Relaxed structures from a DFT study of a single Ir adatom at an A step (with a square microfacet), with W in every second site of its edge, of Ir(111)

They can include metastable forms and reference structures, such as a clean host or a free molecule. Learned potentials proposed many of the starting structures, and made any amorphous part.

A clean slab (Ir78W2), relaxed in r2SCAN+rVV10 with the first 40 atoms held:
80
Lattice="10.8442 0 0 0 11.1779 0 0 0 24.3" pbc="T T F"
Ir 0 1.315 2
Ir 2.711 1.315 2
Ir 5.422 1.315 2
Ir 8.133 1.315 2
Ir 1.356 10.192 2.465
Ir 4.067 10.192 2.465
Ir 6.778 10.192 2.465
Ir 9.489 10.192 2.465
Ir 0 7.89 2.93
Ir 2.711 7.89 2.93
Ir 5.422 7.89 2.93
Ir 8.133 7.89 2.93
Ir 1.356 5.589 3.395
Ir 4.067 5.589 3.395
Ir 6.778 5.589 3.395
Ir 9.489 5.589 3.395
Ir 0 3.288 3.86
Ir 2.711 3.288 3.86
Ir 5.422 3.288 3.86
Ir 8.133 3.288 3.86
Ir 1.356 0.986 4.325
Ir 4.067 0.986 4.325
Ir 6.778 0.986 4.325
Ir 9.489 0.986 4.325
Ir 0 9.863 4.79
Ir 2.711 9.863 4.79
Ir 5.422 9.863 4.79
Ir 8.133 9.863 4.79
Ir 1.356 7.562 5.255
Ir 4.067 7.562 5.255
Ir 6.778 7.562 5.255
Ir 9.489 7.562 5.255
Ir 0 5.26 5.719
Ir 2.711 5.26 5.719
Ir 5.422 5.26 5.719
Ir 8.133 5.26 5.719
Ir 1.356 2.959 6.184
Ir 4.067 2.959 6.184
Ir 6.778 2.959 6.184
Ir 9.489 2.959 6.184
Ir 0.003 0.668 6.648
Ir 2.708 0.668 6.648
Ir 5.425 0.668 6.648
Ir 8.13 0.668 6.648
Ir 4.067 9.541 7.063
Ir 9.489 9.541 7.063
Ir 1.356 9.552 7.07
Ir 6.778 9.552 7.07
Ir 0 7.258 7.566
Ir 2.711 7.258 7.566
Ir 5.422 7.258 7.566
Ir 8.133 7.258 7.566
Ir 1.356 4.95 7.987
Ir 6.778 4.95 7.987
Ir 4.067 4.962 7.996
Ir 9.489 4.962 7.996
Ir 2.72 2.615 8.503
Ir 5.413 2.615 8.503
Ir 8.142 2.615 8.503
Ir 10.835 2.615 8.503
Ir 1.356 0.312 9.045
Ir 6.778 0.312 9.045
Ir 4.067 0.332 9.108
Ir 9.489 0.332 9.108
Ir 0.004 9.228 9.36
Ir 2.708 9.228 9.36
Ir 5.426 9.228 9.36
Ir 8.13 9.228 9.36
Ir 4.067 6.899 9.844
Ir 9.489 6.899 9.844
Ir 1.356 6.955 9.834
Ir 6.778 6.955 9.834
Ir 2.723 4.623 10.286
Ir 5.41 4.623 10.286
Ir 8.145 4.623 10.286
Ir 10.833 4.623 10.286
Ir 1.356 2.423 10.726
W 4.067 2.374 10.677
Ir 6.778 2.423 10.726
W 9.489 2.374 10.677

A clean slab (Ir78W2), relaxed in PBEsol with the first 40 atoms held:
80
Lattice="10.834 0 0 0 11.1674 0 0 0 24.2772" pbc="T T F"
Ir 0 1.314 1.998
Ir 2.708 1.314 1.998
Ir 5.417 1.314 1.998
Ir 8.125 1.314 1.998
Ir 1.354 10.182 2.463
Ir 4.063 10.182 2.463
Ir 6.771 10.182 2.463
Ir 9.48 10.182 2.463
Ir 0 7.883 2.927
Ir 2.708 7.883 2.927
Ir 5.417 7.883 2.927
Ir 8.125 7.883 2.927
Ir 1.354 5.584 3.392
Ir 4.063 5.584 3.392
Ir 6.771 5.584 3.392
Ir 9.48 5.584 3.392
Ir 0 3.284 3.856
Ir 2.708 3.284 3.856
Ir 5.417 3.284 3.856
Ir 8.125 3.284 3.856
Ir 1.354 0.985 4.321
Ir 4.063 0.985 4.321
Ir 6.771 0.985 4.321
Ir 9.48 0.985 4.321
Ir 0 9.854 4.785
Ir 2.708 9.854 4.785
Ir 5.417 9.854 4.785
Ir 8.125 9.854 4.785
Ir 1.354 7.554 5.25
Ir 4.063 7.554 5.25
Ir 6.771 7.554 5.25
Ir 9.48 7.554 5.25
Ir 0 5.255 5.714
Ir 2.708 5.255 5.714
Ir 5.417 5.255 5.714
Ir 8.125 5.255 5.714
Ir 1.354 2.956 6.179
Ir 4.063 2.956 6.179
Ir 6.771 2.956 6.179
Ir 9.48 2.956 6.179
Ir 0.003 0.666 6.643
Ir 2.706 0.666 6.643
Ir 5.42 0.666 6.643
Ir 8.123 0.666 6.643
Ir 1.354 9.543 7.067
Ir 4.063 9.531 7.058
Ir 6.771 9.543 7.067
Ir 9.48 9.531 7.058
Ir 0 7.249 7.555
Ir 2.709 7.249 7.555
Ir 5.417 7.249 7.555
Ir 8.126 7.249 7.555
Ir 1.354 4.946 7.98
Ir 6.771 4.946 7.98
Ir 4.063 4.955 7.989
Ir 9.48 4.955 7.989
Ir 2.717 2.614 8.492
Ir 5.408 2.614 8.492
Ir 8.134 2.614 8.492
Ir 10.825 2.614 8.492
Ir 1.354 0.314 9.031
Ir 6.771 0.314 9.031
Ir 4.063 0.333 9.082
Ir 9.48 0.333 9.082
Ir 0.003 9.217 9.351
Ir 2.706 9.217 9.351
Ir 5.42 9.217 9.351
Ir 8.123 9.217 9.351
Ir 1.354 6.948 9.822
Ir 4.063 6.897 9.831
Ir 6.771 6.948 9.822
Ir 9.48 6.897 9.831
Ir 2.719 4.621 10.274
Ir 5.407 4.621 10.274
Ir 8.136 4.621 10.274
Ir 10.824 4.621 10.274
Ir 1.354 2.422 10.712
W 4.063 2.385 10.671
Ir 6.771 2.422 10.712
W 9.48 2.385 10.671

A clean slab (Ir78W2), relaxed in RPBE with the first 40 atoms held:
80
Lattice="10.9924 0 0 0 11.3307 0 0 0 24.6322" pbc="T T F"
Ir 0 1.333 2.027
Ir 2.748 1.333 2.027
Ir 5.496 1.333 2.027
Ir 8.244 1.333 2.027
Ir 1.374 10.331 2.499
Ir 4.122 10.331 2.499
Ir 6.87 10.331 2.499
Ir 9.618 10.331 2.499
Ir 0 7.998 2.97
Ir 2.748 7.998 2.97
Ir 5.496 7.998 2.97
Ir 8.244 7.998 2.97
Ir 1.374 5.665 3.441
Ir 4.122 5.665 3.441
Ir 6.87 5.665 3.441
Ir 9.618 5.665 3.441
Ir 0 3.333 3.913
Ir 2.748 3.333 3.913
Ir 5.496 3.333 3.913
Ir 8.244 3.333 3.913
Ir 1.374 1 4.384
Ir 4.122 1 4.384
Ir 6.87 1 4.384
Ir 9.618 1 4.384
Ir 0 9.998 4.855
Ir 2.748 9.998 4.855
Ir 5.496 9.998 4.855
Ir 8.244 9.998 4.855
Ir 1.374 7.665 5.326
Ir 4.122 7.665 5.326
Ir 6.87 7.665 5.326
Ir 9.618 7.665 5.326
Ir 0 5.332 5.798
Ir 2.748 5.332 5.798
Ir 5.496 5.332 5.798
Ir 8.244 5.332 5.798
Ir 1.374 2.999 6.269
Ir 4.122 2.999 6.269
Ir 6.87 2.999 6.269
Ir 9.618 2.999 6.269
Ir 0.003 0.677 6.734
Ir 2.745 0.677 6.734
Ir 5.5 0.677 6.734
Ir 8.241 0.677 6.734
Ir 1.374 9.683 7.164
Ir 4.122 9.671 7.156
Ir 6.87 9.683 7.164
Ir 9.618 9.671 7.156
Ir 0 7.356 7.664
Ir 2.748 7.356 7.664
Ir 5.496 7.356 7.664
Ir 8.245 7.356 7.664
Ir 1.374 5.018 8.093
Ir 4.122 5.03 8.101
Ir 6.87 5.018 8.093
Ir 9.618 5.03 8.101
Ir 2.757 2.647 8.618
Ir 5.488 2.647 8.618
Ir 8.253 2.647 8.618
Ir 10.984 2.647 8.618
Ir 1.374 0.314 9.162
Ir 4.122 0.339 9.239
Ir 6.87 0.314 9.162
Ir 9.618 0.339 9.239
Ir 0.003 9.355 9.484
Ir 2.745 9.355 9.484
Ir 5.499 9.355 9.484
Ir 8.242 9.355 9.484
Ir 4.122 6.994 9.974
Ir 9.618 6.994 9.974
Ir 1.374 7.055 9.964
Ir 6.87 7.055 9.964
Ir 2.761 4.689 10.424
Ir 5.484 4.689 10.424
Ir 8.257 4.689 10.424
Ir 10.98 4.689 10.424
W 4.122 2.423 10.813
W 9.618 2.423 10.813
Ir 1.374 2.463 10.872
Ir 6.87 2.463 10.872
